Relaxed structures from a DFT study of an adatom of Ti on free-standing monolayer arsenene (buckled honeycomb)

They can include metastable forms and reference structures, such as a clean host or a free molecule. Learned potentials proposed many of the starting structures, and made any amorphous part.

A slab (As72Ti, charge +2), relaxed in r2SCAN+rVV10:
73
Lattice="21.371 0 0 -10.6855 18.5078 0 0 0 17" pbc="T T F"
As -9.574 18.178 6.726
As 8.896 3.108 7.382
As -3.612 18.439 7.399
As 12.502 3.093 7.506
As 10.703 6.202 7.54
As 8.895 15.469 7.473
As -0.028 18.48 7.466
As 3.545 18.506 7.532
As 5.238 3.141 7.592
As 7.085 6.207 7.562
As 8.91 9.264 7.619
As 7.16 12.4 7.618
As -1.787 15.368 7.637
As 1.798 15.392 7.591
As 5.368 15.453 7.585
As 14.288 6.182 7.699
As 5.33 9.305 7.708
As 3.553 12.329 7.694
As 16.094 3.086 7.752
As 12.504 9.266 7.765
As -0.008 12.3 7.802
As 10.76 12.306 7.754
As 17.93 0.108 7.888
As -3.492 6.151 7.935
As 3.501 6.202 7.895
As -5.309 9.241 7.885
As 1.759 9.224 7.929
As -3.576 12.323 7.871
As -8.726 15.182 7.917
As -5.386 15.428 7.856
As -1.761 9.231 7.972
As -7.116 12.323 7.966
As 0.016 6.088 8.236
As -1.603 3.012 8.409
As -7.597 18.469 8.365
As 10.803 16.734 8.52
Ti 0.139 0.881 8.703
As 1.731 3.044 8.653
As 5.418 1.037 8.834
As 8.838 1.07 8.773
As 10.663 4.094 8.831
As 12.411 1.034 8.869
As 7.176 4.095 8.856
As 8.903 7.169 8.94
As 0.012 16.484 8.925
As 3.566 16.482 8.946
As 14.205 4.094 9.016
As 12.439 7.148 9.039
As 7.172 10.336 9.016
As 5.374 13.416 8.994
As 8.957 13.472 8.982
As 7.187 16.413 8.997
As -3.497 16.539 8.996
As 15.916 0.993 9.054
As 5.425 7.236 9.082
As 10.643 10.23 9.09
As 1.806 13.412 9.074
As 15.994 7.146 9.214
As 3.611 10.331 9.158
As -1.762 13.412 9.156
As 17.709 4.108 9.331
As 3.812 4.203 9.329
As 14.244 10.21 9.262
As -3.569 10.294 9.297
As 0.019 10.326 9.3
As -5.313 13.391 9.287
As -1.829 7.229 9.432
As 1.857 7.248 9.426
As 12.4 13.211 9.367
As -7.127 16.274 9.423
As 19.255 0.971 9.785
As -0.026 4.238 9.908
As 2.058 1.142 10.274

A slab (As72Ti, charge +2, net moment 2 μB), relaxed in r2SCAN+rVV10:
73
Lattice="21.371 0 0 -10.6855 18.5078 0 0 0 17" pbc="T T F"
As -1.78 3.086 7.007
As 1.95 3.016 7.44
As 15.86 3.016 7.434
As -3.585 6.352 7.437
As 0.024 6.351 7.44
As -10.54 18.399 7.437
As 6.979 18.398 7.434
As 3.593 6.188 7.627
As 14.217 6.189 7.622
As 8.905 15.388 7.621
As 7.134 6.155 7.732
As 10.674 6.156 7.729
As 5.335 9.272 7.732
As 8.905 9.255 7.713
As 12.474 9.272 7.728
As 7.106 12.337 7.729
As 10.705 12.337 7.728
As 5.393 3.047 7.772
As 12.416 3.047 7.767
As -5.334 9.318 7.768
As 1.773 9.318 7.772
As -1.78 9.351 7.798
As -8.845 15.4 7.768
As 5.284 15.4 7.767
As -7.039 18.461 7.798
As 3.478 18.461 7.794
As 8.904 3.049 7.86
As -7.091 12.358 7.857
As 3.53 12.358 7.859
As -3.547 12.376 7.975
As -0.014 12.376 7.977
As -5.303 15.419 7.975
As 1.743 15.418 7.975
As -3.537 18.479 7.977
As -0.025 18.478 7.975
As -1.781 15.424 8.061
As 19.59 1.039 8.429
As -0.009 4.108 8.433
As 17.818 4.109 8.429
As 1.737 1.054 8.928
As 16.073 1.055 8.923
As -1.781 7.147 8.929
As 3.528 4.125 8.995
As 14.281 4.125 8.989
As 1.774 7.164 8.995
As 16.035 7.163 8.991
As 7.151 16.476 8.989
As 10.659 16.476 8.99
As 5.333 7.193 9.075
As 8.905 7.208 9.103
As 12.477 7.193 9.07
As 7.133 10.279 9.103
As 10.678 10.279 9.101
As 8.906 13.38 9.07
As 5.32 1.058 9.244
As 12.49 1.059 9.24
As 7.114 4.143 9.172
As 10.696 4.144 9.169
As -3.576 10.249 9.242
As 0.014 10.249 9.244
As 3.583 10.26 9.172
As 14.227 10.26 9.168
As 5.374 13.362 9.169
As 12.437 13.362 9.168
As -7.16 16.457 9.242
As 3.599 16.458 9.24
As 8.905 1.061 9.336
As -5.37 13.352 9.334
As 1.809 13.353 9.336
As -1.781 13.349 9.411
As -3.577 16.461 9.411
As 0.017 16.462 9.41
Ti 19.588 3.084 9.993

A slab (As72Ti, charge +2), relaxed in r2SCAN+rVV10:
73
Lattice="21.371 0 0 -10.6855 18.5078 0 0 0 17" pbc="T T F"
As 9.257 15.232 6.441
As 10.838 12.214 7.512
As -8.719 15.369 7.535
As -0.077 0.242 7.568
As 8.944 9.223 7.598
As 6.878 12.298 7.562
As -7.069 18.494 7.628
As 1.774 3.135 7.727
As 5.361 3.088 7.683
As 8.94 3.064 7.748
As 10.728 6.146 7.732
As 3.548 6.183 7.742
As 7.13 6.155 7.669
As 5.297 9.245 7.722
As 12.521 9.241 7.765
As -7.049 12.306 7.786
As -5.301 15.393 7.801
As -3.518 18.487 7.769
As 12.507 3.065 7.866
As -0.009 6.184 7.879
As 14.294 6.162 7.885
As -5.306 9.246 7.917
As 1.768 9.267 7.887
As -3.53 12.325 7.94
As -1.751 15.395 7.931
As 0.036 18.483 7.891
As 16.074 3.081 7.984
As 19.561 3.083 8.003
As -3.543 6.16 7.98
As -1.772 9.258 7.966
As 0.02 12.339 8.011
As 3.55 12.377 8.02
As 1.804 15.393 8.02
As 3.608 18.481 8.074
As 8.89 13.531 8.302
As 10.529 16.394 8.314
Ti 8.018 15.927 8.49
As 5.511 15.479 8.705
As 7.172 18.334 8.694
As 1.812 0.999 8.99
As 8.903 7.207 9.035
As 7.173 10.278 8.975
As 10.657 10.277 9.045
As 12.433 13.386 9
As 5.337 1.037 9.065
As 3.592 4.108 9.092
As 7.13 4.118 9.073
As 5.371 7.184 9.085
As -7.136 16.486 9.078
As 8.896 1.048 9.182
As 0.074 4.121 9.24
As 10.674 4.124 9.159
As 1.824 7.178 9.213
As 12.444 7.197 9.17
As 3.601 10.22 9.247
As 14.227 10.288 9.217
As -5.36 13.382 9.24
As -3.573 16.479 9.214
As 12.428 1.061 9.317
As 14.23 4.118 9.293
As -1.749 7.195 9.332
As 16.02 7.206 9.318
As -3.564 10.283 9.337
As 0.021 10.258 9.346
As -0.01 16.475 9.333
As 19.865 1.071 9.425
As 17.809 4.136 9.404
As 5.455 13.115 9.431
As -1.791 13.372 9.355
As 1.769 13.361 9.435
As 15.924 1.145 9.521
As 3.412 16.499 9.545
As 6.827 16.634 10.559

A slab (As72Ti), relaxed in r2SCAN+rVV10:
73
Lattice="21.371 0 0 -10.6855 18.5078 0 0 0 17" pbc="T T F"
As 10.69 18.149 6.752
As -8.779 15.375 8.027
As 8.774 15.375 8.029
As 7.15 0.011 8.247
As 10.688 0.01 8.219
As 10.685 12.332 8.185
As -5.325 15.453 8.248
As 14.223 0.011 8.258
As 8.897 3.103 8.295
As 12.476 3.102 8.3
As 10.686 6.188 8.313
As 8.892 9.261 8.306
As 12.478 9.261 8.305
As -7.116 12.34 8.274
As -3.555 12.321 8.321
As 3.555 12.322 8.328
As 7.115 12.34 8.28
As -1.78 15.403 8.252
As 1.781 15.403 8.258
As 5.322 15.451 8.258
As 5.329 3.067 8.431
As 16.044 3.066 8.441
As 7.113 6.178 8.36
As 14.258 6.177 8.363
As -5.331 9.245 8.383
As 5.331 9.247 8.386
As 0.001 12.3 8.35
As 3.501 0.114 8.467
As 17.868 0.111 8.472
As -3.545 6.156 8.497
As 3.544 6.157 8.493
As -1.771 9.216 8.467
As 1.771 9.217 8.469
As 0 6.094 8.683
As 10.683 16.773 8.712
Ti 0.001 0.859 8.807
As -1.715 3.048 8.835
As 1.713 3.046 8.836
As 8.927 1.015 9.616
As 12.443 1.015 9.622
As 10.686 10.328 9.631
As -5.35 13.402 9.638
As 5.349 13.401 9.648
As 8.942 13.418 9.555
As 12.431 13.417 9.552
As -7.17 16.417 9.587
As 7.169 16.415 9.594
As -3.541 16.465 9.62
As -0.002 16.461 9.597
As 3.539 16.464 9.631
As 5.447 0.972 9.742
As 7.155 4.119 9.728
As 10.685 4.12 9.666
As 14.216 4.12 9.734
As 8.916 7.217 9.695
As 12.455 7.218 9.696
As 7.14 10.31 9.698
As 14.232 10.311 9.694
As -1.782 13.382 9.675
As 1.78 13.382 9.681
As 15.927 0.972 9.752
As 5.377 7.206 9.783
As 15.994 7.208 9.785
As -3.577 10.308 9.759
As -0.001 10.302 9.807
As 3.576 10.307 9.764
As 3.653 4.123 9.909
As 17.719 4.123 9.917
As -1.821 7.217 9.924
As 1.822 7.216 9.924
As 2.065 1.004 10.248
As 19.307 1.005 10.248
As -0.001 4.157 10.239

A slab (As72Ti, net moment 2 μB), relaxed in r2SCAN+rVV10:
73
Lattice="21.371 0 0 -10.6855 18.5078 0 0 0 17" pbc="T T F"
As 10.734 18.04 6.843
As 10.682 0.007 7.821
As 8.817 15.364 7.841
As 7.113 0.001 7.857
As 14.252 0.002 7.853
As 8.888 3.105 7.905
As 12.481 3.104 7.903
As 10.687 12.306 7.939
As -8.815 15.355 7.858
As -1.794 15.404 7.862
As 1.789 15.404 7.858
As -5.368 15.456 7.948
As 5.363 15.454 7.934
As 7.101 6.169 8.022
As 10.685 6.18 7.964
As 14.268 6.169 8.017
As -5.338 9.245 8.029
As 5.338 9.247 8.029
As 8.894 9.243 7.993
As 12.476 9.245 7.996
As -3.57 12.327 7.958
As -0.002 12.306 7.955
As 3.566 12.325 7.951
As 7.129 12.329 7.971
As 14.242 12.327 7.983
As 5.284 3.083 8.104
As 16.085 3.081 8.094
As -1.775 9.222 8.094
As 1.774 9.221 8.095
As -3.539 6.151 8.164
As 3.541 6.153 8.174
As 3.361 0.076 8.281
As 17.992 0.078 8.262
As 0.001 6.114 8.333
As -1.7 3.041 8.53
As 1.709 3.047 8.543
Ti 0.013 0.857 8.901
As 10.687 16.617 8.877
As 8.909 1.015 9.218
As 12.457 1.014 9.216
As -0.001 16.46 9.197
As 3.534 16.471 9.246
As 10.685 4.094 9.284
As 10.683 10.279 9.346
As -5.342 13.392 9.318
As -1.779 13.388 9.289
As 1.778 13.388 9.285
As 5.341 13.392 9.306
As 8.929 13.367 9.309
As 12.44 13.356 9.324
As -3.535 16.473 9.253
As 5.426 0.973 9.38
As 15.942 0.972 9.374
As 7.154 4.097 9.369
As 14.218 4.097 9.363
As 5.372 7.218 9.442
As 8.912 7.187 9.362
As 12.459 7.186 9.36
As 16.001 7.212 9.436
As -3.576 10.312 9.393
As -0.001 10.317 9.421
As 3.575 10.314 9.391
As 7.131 10.293 9.373
As 14.242 10.287 9.379
As -7.167 16.381 9.385
As 7.162 16.383 9.366
As 17.71 4.146 9.621
As 3.667 4.153 9.636
As -1.82 7.241 9.57
As 1.817 7.242 9.575
As -0.002 4.202 9.907
As 19.215 1.123 10.13
As 2.159 1.135 10.157

A slab (As72Ti, charge +1, net moment 1 μB), relaxed in r2SCAN+rVV10:
73
Lattice="21.371 0 0 -10.6855 18.5078 0 0 0 17" pbc="T T F"
As 10.699 18.109 6.735
As -8.762 15.356 7.978
As 8.763 15.357 7.973
As -0.001 18.497 8.045
As 8.89 3.093 8.06
As 12.48 3.093 8.056
As 7.1 6.176 8.143
As 10.685 6.184 8.075
As 14.27 6.176 8.135
As 8.889 9.259 8.117
As 12.482 9.26 8.114
As 10.686 12.321 8.066
As -1.783 15.397 8.125
As 1.783 15.396 8.124
As 5.336 15.446 8.147
As -3.561 18.497 8.068
As 3.559 18.497 8.063
As 5.303 3.076 8.231
As 16.069 3.075 8.222
As -5.32 9.256 8.215
As 5.321 9.256 8.221
As -7.112 12.35 8.152
As -3.554 12.327 8.204
As 0 12.304 8.236
As 3.554 12.326 8.205
As 7.112 12.35 8.152
As -5.337 15.448 8.152
As -3.52 6.161 8.329
As 3.522 6.162 8.338
As -1.763 9.222 8.34
As 1.764 9.222 8.343
As 3.404 0.081 8.405
As 17.963 0.081 8.395
As 0.001 6.087 8.583
As 10.686 16.73 8.728
As -1.684 3.027 8.796
As 1.688 3.028 8.805
Ti 0.005 0.845 8.855
As 8.913 1.033 9.423
As 12.458 1.033 9.42
As 10.687 4.114 9.425
As 15.942 0.994 9.549
As 7.161 4.115 9.507
As 14.212 4.115 9.5
As 8.917 7.195 9.479
As 12.456 7.195 9.475
As 7.147 10.293 9.537
As 10.686 10.287 9.47
As 14.226 10.291 9.534
As -5.35 13.393 9.539
As 5.35 13.394 9.538
As 8.948 13.384 9.465
As 12.423 13.381 9.467
As -7.164 16.397 9.543
As 7.163 16.398 9.536
As -3.538 16.479 9.494
As 0 16.47 9.462
As 3.538 16.479 9.49
As 5.429 0.994 9.557
As 5.387 7.199 9.602
As 15.985 7.197 9.594
As -3.584 10.302 9.628
As 3.584 10.303 9.633
As -1.783 13.387 9.566
As 1.783 13.388 9.566
As -0.001 10.305 9.694
As 3.685 4.143 9.768
As 17.688 4.14 9.757
As -1.831 7.223 9.799
As 1.829 7.224 9.804
As -0.002 4.191 10.196
As 2.077 1.024 10.265
As 19.295 1.021 10.252

A slab (As72Ti, charge +1, net moment 1 μB), relaxed in r2SCAN+rVV10:
73
Lattice="21.371 0 0 -10.6855 18.5078 0 0 0 17" pbc="T T F"
As 9.25 15.224 6.448
As 10.77 12.231 7.434
As -8.768 15.404 7.432
As 3.597 0.007 7.578
As -0.084 0.258 7.568
As 8.917 9.222 7.583
As 6.859 12.283 7.571
As 5.341 3.104 7.686
As 8.926 3.074 7.744
As 10.711 6.147 7.733
As 7.107 6.164 7.689
As 12.496 9.238 7.723
As -7.081 12.315 7.696
As -5.313 15.407 7.719
As -3.528 18.499 7.729
As 1.766 3.141 7.75
As 3.54 6.184 7.778
As 5.288 9.241 7.755
As 12.501 3.061 7.889
As -0.025 6.191 7.883
As 14.275 6.157 7.883
As -5.324 9.246 7.875
As -1.785 9.258 7.943
As 1.751 9.267 7.886
As -3.545 12.328 7.875
As -1.755 15.406 7.882
As 0.039 18.491 7.888
As 16.057 3.078 8.034
As 19.533 3.1 8.022
As 17.809 6.158 7.988
As 0.011 12.347 7.991
As 3.521 12.381 8.026
As 1.803 15.404 8.036
As 3.62 18.475 8.138
As 8.859 13.518 8.299
As 10.533 16.416 8.297
Ti 8.011 15.94 8.497
As 5.49 15.463 8.705
As 7.163 18.363 8.704
As 12.4 13.406 8.884
As 1.816 0.992 8.976
As 5.324 1.027 9.026
As 8.897 7.215 9.031
As 7.174 10.272 8.982
As 10.649 10.297 8.987
As -7.153 16.478 8.983
As 3.585 4.107 9.115
As 7.119 4.116 9.074
As 5.36 7.182 9.118
As 14.207 10.312 9.146
As -5.387 13.389 9.144
As -3.593 16.474 9.148
As 8.881 1.045 9.156
As 0.052 4.131 9.244
As 10.661 4.126 9.158
As 1.799 7.188 9.219
As 12.432 7.215 9.151
As 3.572 10.23 9.248
As 12.42 1.056 9.335
As 14.216 4.133 9.31
As -1.765 7.207 9.322
As 16.001 7.224 9.298
As -3.585 10.297 9.284
As 0.001 10.266 9.324
As -1.817 13.38 9.298
As -0.032 16.471 9.309
As 19.851 1.087 9.43
As 17.797 4.148 9.431
As 5.423 13.113 9.433
As 1.745 13.363 9.434
As 15.942 1.14 9.583
As 3.425 16.473 9.585
As 6.78 16.652 10.552

A slab (As72Ti, charge +1, net moment 1 μB), relaxed in r2SCAN+rVV10:
73
Lattice="21.371 0 0 -10.6855 18.5078 0 0 0 17" pbc="T T F"
As 9.441 15.016 6.886
As -8.749 15.37 7.374
As 10.752 12.125 7.513
As -7.023 12.241 7.624
As 7.056 12.297 7.584
As -5.231 15.389 7.64
As -7.148 18.492 7.62
As 8.953 9.181 7.739
As 21.143 0.076 7.795
As 5.334 3.084 7.789
As 7.127 6.138 7.837
As 5.339 9.227 7.776
As -3.479 12.285 7.828
As -3.547 18.503 7.816
As 1.704 3.096 7.894
As 3.53 6.151 7.874
As 12.519 9.155 7.857
As 1.791 9.255 7.918
As 0.06 12.337 7.929
As 3.598 12.413 7.886
As -1.686 15.425 7.878
As 8.933 3.077 7.978
As 10.72 6.124 8.012
As -5.278 9.172 7.986
As -1.747 9.207 8.028
As 1.857 15.482 8.036
Ti 8.317 16.879 8.017
As 10.711 0.028 8.093
As -0.034 6.153 8.083
As 14.267 6.132 8.205
As 12.49 3.086 8.304
As 17.819 6.103 8.293
As 5.554 15.59 8.286
As 19.506 3.05 8.361
As 14.258 0.092 8.469
As 15.983 3.123 8.557
As 8.984 13.38 8.675
As 12.482 13.341 8.811
As 10.752 16.25 8.753
As -7.093 16.383 8.917
As 17.553 0.167 8.954
As 7.178 10.295 9.046
As 1.765 0.917 9.085
As 5.263 0.992 9.101
As 10.713 10.253 9.112
As -5.338 13.36 9.052
As -3.565 16.42 9.146
As 3.572 4.063 9.216
As 7.07 4.1 9.236
As 5.352 7.193 9.194
As 8.867 7.214 9.229
As 3.634 10.304 9.208
As 14.257 10.315 9.183
As 5.497 13.297 9.233
As -1.761 13.366 9.246
As 8.808 1.014 9.334
As 1.835 7.21 9.325
As -3.536 10.314 9.322
As 0.056 10.297 9.333
As 1.83 13.368 9.326
As 12.434 7.248 9.408
As 0.004 16.428 9.381
As 0.082 4.102 9.476
As 10.593 4.14 9.479
As -1.726 7.232 9.524
As 16.022 7.254 9.547
As 3.583 16.385 9.58
As 12.318 1.033 9.679
As 19.755 0.98 9.746
As 14.147 4.23 9.757
As 17.84 4.159 9.833
As 15.741 1.225 10.114
As 7.022 16.464 10.113

A slab (As72Ti, charge +1, net moment 3 μB), relaxed in r2SCAN+rVV10:
73
Lattice="21.371 0 0 -10.6855 18.5078 0 0 0 17" pbc="T T F"
As 0.001 0.003 6.86
As -1.805 3.223 7.366
As 1.807 3.224 7.371
As -8.798 15.336 7.36
As 8.796 15.335 7.362
As -6.991 18.464 7.368
As 6.992 18.462 7.365
As 5.371 3.103 7.586
As 15.999 3.102 7.574
As 10.684 12.307 7.568
As 8.913 3.075 7.706
As 12.455 3.075 7.699
As -3.558 6.217 7.694
As 3.56 6.217 7.709
As 7.118 6.184 7.705
As 10.684 6.169 7.692
As 14.251 6.183 7.69
As 0.002 6.252 7.692
As 8.889 9.251 7.696
As 12.479 9.251 7.687
As -7.081 12.319 7.688
As 7.08 12.318 7.701
As -5.271 15.386 7.688
As 5.271 15.384 7.694
As -3.522 18.485 7.707
As 3.521 18.483 7.704
As -5.319 9.269 7.781
As 5.319 9.268 7.799
As -0.001 18.483 7.801
As -1.771 9.284 7.866
As 1.773 9.284 7.875
As -3.531 12.335 7.864
As 0.001 12.341 7.943
As 3.532 12.333 7.877
As -1.76 15.404 7.874
As 1.76 15.404 7.877
As 1.693 0.979 8.388
As 19.677 0.978 8.386
As 10.685 16.552 8.382
As -0.001 4.053 8.833
As -7.177 16.482 8.828
As 7.178 16.483 8.829
As 5.286 1.029 8.929
As 16.084 1.031 8.923
As 3.533 4.066 8.931
As 17.836 4.067 8.919
As 8.934 13.416 8.918
As 12.439 13.415 8.912
As 7.104 4.103 9.042
As 14.268 4.105 9.03
As 10.687 10.307 9.025
As 8.889 1.048 9.121
As 12.483 1.049 9.117
As 10.687 4.121 9.076
As -1.786 7.162 9.137
As 1.783 7.161 9.147
As 5.351 7.177 9.121
As 8.911 7.198 9.075
As 12.463 7.198 9.065
As 16.02 7.178 9.102
As 7.148 10.288 9.114
As 14.224 10.288 9.099
As -5.378 13.383 9.133
As 5.378 13.384 9.145
As -3.594 16.473 9.144
As 3.593 16.475 9.146
As -3.583 10.272 9.228
As 3.58 10.273 9.243
As -0.001 16.475 9.244
As -0.002 10.266 9.29
As -1.798 13.376 9.289
As 1.795 13.377 9.295
Ti 10.684 18.505 10.14

A slab (As72Ti, charge +2, net moment 2 μB), relaxed in HSE06:
73
Lattice="21.3954 0 0 -10.6977 18.5289 0 0 0 17" pbc="T T F"
As -1.781 3.088 6.988
As 1.959 3.015 7.446
As 15.873 3.015 7.441
As -3.589 6.366 7.443
As 0.026 6.366 7.445
As -10.546 18.414 7.446
As 6.984 18.414 7.443
As 3.6 6.196 7.645
As 14.232 6.196 7.641
As 8.917 15.403 7.643
As 8.916 9.266 7.735
As 5.404 3.043 7.81
As 12.428 3.043 7.807
As 7.144 6.159 7.758
As 10.688 6.159 7.757
As -5.335 9.336 7.811
As 1.772 9.335 7.812
As 5.339 9.285 7.76
As 12.493 9.285 7.759
As -1.782 9.372 7.846
As 7.111 12.353 7.758
As 10.721 12.353 7.759
As -8.847 15.417 7.811
As 5.284 15.417 7.809
As -7.039 18.476 7.845
As 3.476 18.476 7.842
As 8.916 3.045 7.91
As -7.092 12.375 7.915
As 3.529 12.375 7.913
As -3.548 12.394 8.055
As -0.015 12.394 8.055
As -5.304 15.435 8.054
As 1.741 15.436 8.052
As -3.538 18.494 8.052
As -0.025 18.494 8.051
As -1.781 15.441 8.154
As 19.614 1.045 8.409
As -0.012 4.111 8.408
As 17.843 4.111 8.406
As 1.733 1.059 8.937
As 16.1 1.06 8.933
As -1.782 7.147 8.936
As 3.528 4.13 9.006
As 14.305 4.13 9.002
As 1.775 7.166 9.006
As 16.057 7.166 9.004
As 7.163 16.499 9.004
As 10.668 16.498 9.006
As 5.339 7.2 9.091
As 8.917 7.217 9.121
As 12.494 7.199 9.089
As 7.143 10.29 9.123
As 10.689 10.289 9.123
As 8.916 13.396 9.091
As 7.121 4.152 9.204
As 10.712 4.152 9.203
As 3.59 10.267 9.207
As 14.242 10.266 9.207
As 5.386 13.378 9.205
As 12.446 13.377 9.207
As 5.322 1.065 9.294
As 12.512 1.065 9.291
As -3.581 10.252 9.296
As 0.017 10.252 9.296
As -7.175 16.478 9.295
As 3.612 16.479 9.293
As 8.917 1.068 9.4
As -5.38 13.364 9.404
As 1.818 13.364 9.403
As -1.781 13.36 9.494
As -3.584 16.482 9.492
As 0.022 16.483 9.491
Ti -1.783 3.09 10.012

A slab (As72Ti, charge +1, net moment 1 μB), relaxed in HSE06:
73
Lattice="21.3954 0 0 -10.6977 18.5289 0 0 0 17" pbc="T T F"
As 10.718 18.133 6.717
As 8.899 3.09 8.046
As -8.762 15.372 7.973
As 8.762 15.377 7.97
As 12.498 3.09 8.056
As 7.103 6.182 8.126
As 10.698 6.188 8.055
As 14.294 6.181 8.137
As 8.896 9.268 8.099
As 12.5 9.268 8.103
As 10.698 12.333 8.05
As -3.571 18.511 8.076
As 0 18.511 8.063
As 3.57 18.513 8.09
As 5.301 3.077 8.219
As 16.093 3.077 8.237
As -5.319 9.264 8.236
As 5.319 9.267 8.227
As -3.555 12.34 8.241
As 3.554 12.342 8.239
As -7.114 12.362 8.158
As 7.114 12.365 8.154
As -1.784 15.411 8.162
As 1.785 15.412 8.165
As -5.343 15.462 8.172
As 5.342 15.463 8.176
As -0.001 12.319 8.284
As 3.39 0.078 8.415
As 17.997 0.081 8.418
As -3.518 6.166 8.364
As 3.516 6.169 8.35
As -1.765 9.233 8.387
As 1.762 9.234 8.382
As 0 6.094 8.631
As 10.699 16.741 8.702
As -1.674 3.032 8.84
As 1.675 3.028 8.838
Ti 0.006 0.834 8.852
As 8.918 1.038 9.419
As 12.472 1.037 9.428
As 10.695 4.118 9.405
As 10.697 10.295 9.446
As 8.962 13.396 9.449
As 5.422 0.998 9.547
As 7.167 4.117 9.483
As 14.226 4.118 9.497
As 8.926 7.2 9.453
As 12.466 7.2 9.457
As 7.159 10.299 9.525
As 14.236 10.298 9.532
As 12.433 13.393 9.453
As -7.178 16.413 9.549
As 7.18 16.414 9.549
As -3.548 16.501 9.511
As -0.001 16.493 9.491
As 3.547 16.499 9.519
As 15.973 0.997 9.564
As 5.397 7.201 9.594
As 15.997 7.201 9.607
As -5.364 13.407 9.556
As -1.789 13.404 9.604
As 1.788 13.403 9.604
As 5.364 13.405 9.555
As -3.594 10.313 9.66
As 0 10.317 9.736
As 3.594 10.311 9.654
As 3.692 4.139 9.764
As 17.705 4.137 9.779
As -1.836 7.23 9.839
As 1.839 7.23 9.832
As 0.003 4.196 10.236
As 2.062 1.013 10.283
As 19.34 1.011 10.278

A slab (As72Ti, charge +1, net moment 1 μB), relaxed in HSE06:
73
Lattice="21.3954 0 0 -10.6977 18.5289 0 0 0 17" pbc="T T F"
As 9.232 15.258 6.411
As 10.797 12.242 7.4
As -8.768 15.41 7.399
As 3.597 0.002 7.536
As 8.928 9.237 7.538
As -0.105 0.256 7.551
As 5.342 3.107 7.64
As 7.113 6.174 7.641
As 6.857 12.315 7.553
As 1.759 3.145 7.743
As 8.939 3.074 7.684
As 10.73 6.156 7.683
As 12.521 9.246 7.695
As 5.288 9.258 7.745
As -7.078 12.322 7.684
As -5.312 15.415 7.695
As -3.532 18.512 7.682
As 3.538 6.193 7.771
As 12.525 3.063 7.855
As -0.025 6.195 7.918
As 14.304 6.162 7.873
As -5.317 9.251 7.888
As 1.755 9.278 7.919
As -3.538 12.333 7.888
As -1.75 15.414 7.874
As 0.044 18.504 7.855
As -3.556 6.158 8.021
As -1.779 9.263 7.983
As 0.021 12.354 8.023
As 16.085 3.077 8.05
As 19.558 3.092 8.061
As 3.535 12.399 8.063
As 1.812 15.414 8.052
As 3.629 18.493 8.135
As 8.883 13.534 8.239
As 10.551 16.421 8.238
Ti 8.024 15.956 8.502
As 5.497 15.488 8.76
As 7.165 18.378 8.758
As 1.816 0.98 8.94
As 7.191 10.29 8.943
As 10.664 10.305 8.941
As 12.42 13.417 8.854
As -7.157 16.495 8.941
As 5.331 1.026 8.972
As 7.132 4.118 9.012
As 8.91 7.223 8.973
As 8.89 1.048 9.098
As 3.599 4.102 9.086
As 10.669 4.13 9.098
As 5.379 7.185 9.087
As 12.443 7.219 9.113
As 14.222 10.318 9.131
As -5.391 13.406 9.131
As -3.596 16.496 9.113
As 1.813 7.189 9.236
As 12.428 1.06 9.302
As 0.063 4.124 9.262
As 14.224 4.136 9.292
As 16.015 7.226 9.305
As 3.591 10.237 9.265
As -3.59 10.308 9.304
As -1.817 13.4 9.306
As -0.035 16.496 9.293
As 19.888 1.066 9.45
As -1.764 7.209 9.358
As 0.007 10.276 9.359
As 17.816 4.146 9.459
As 5.455 13.126 9.452
As 1.752 13.381 9.461
As 15.947 1.141 9.592
As 3.421 16.502 9.594
As 6.811 16.657 10.589

A slab (As72Ti, charge -1, net moment 1 μB), relaxed in r2SCAN+rVV10:
73
Lattice="21.371 0 0 -10.6855 18.5078 0 0 0 17" pbc="T T F"
As 10.688 18.112 6.852
As 10.686 0.023 7.932
As -8.824 15.375 7.892
As -1.791 15.406 7.939
As 1.791 15.406 7.94
As 8.823 15.375 7.892
As 7.139 0.022 7.992
As 14.232 0.021 7.991
As -3.574 12.319 8.038
As 0 12.295 8.027
As 3.573 12.319 8.039
As 10.685 12.323 8.047
As -5.357 15.461 8.013
As 5.356 15.46 8.014
As 8.897 3.116 8.087
As 12.473 3.116 8.086
As 7.135 12.321 8.083
As 14.236 12.321 8.081
As 7.115 6.172 8.194
As 10.685 6.186 8.16
As 14.256 6.172 8.193
As -1.783 9.21 8.19
As 1.783 9.21 8.191
As 5.346 9.235 8.16
As 8.899 9.248 8.155
As 12.472 9.249 8.154
As 16.025 9.235 8.158
As 3.461 0.118 8.322
As 17.91 0.117 8.321
As 5.309 3.069 8.262
As 16.062 3.069 8.26
As 3.555 6.137 8.297
As 17.817 6.137 8.295
As 0 6.111 8.433
As -1.698 3.049 8.589
As 1.699 3.05 8.59
As 10.685 16.677 8.831
Ti 0.002 0.866 8.875
As -3.53 16.46 9.337
As 0 16.452 9.276
As 3.53 16.461 9.338
As 8.931 0.998 9.355
As 12.441 0.998 9.354
As -5.338 13.402 9.388
As -1.775 13.382 9.355
As 1.774 13.383 9.355
As 5.338 13.402 9.39
As 8.922 13.395 9.397
As 12.45 13.394 9.396
As -7.167 16.408 9.407
As 7.167 16.408 9.408
As 5.462 0.956 9.534
As 15.91 0.956 9.533
As 7.149 4.1 9.541
As 10.686 4.096 9.474
As 14.223 4.1 9.539
As 8.909 7.205 9.54
As 12.462 7.206 9.539
As -3.57 10.317 9.487
As 0 10.311 9.498
As 3.57 10.317 9.489
As 7.121 10.303 9.507
As 10.686 10.318 9.485
As 14.25 10.303 9.505
As 5.359 7.215 9.583
As 16.012 7.215 9.581
As 3.649 4.124 9.749
As 17.722 4.124 9.746
As -1.819 7.235 9.672
As 1.819 7.235 9.673
As 0 4.181 9.976
As 2.156 1.096 10.148
As 19.217 1.095 10.146
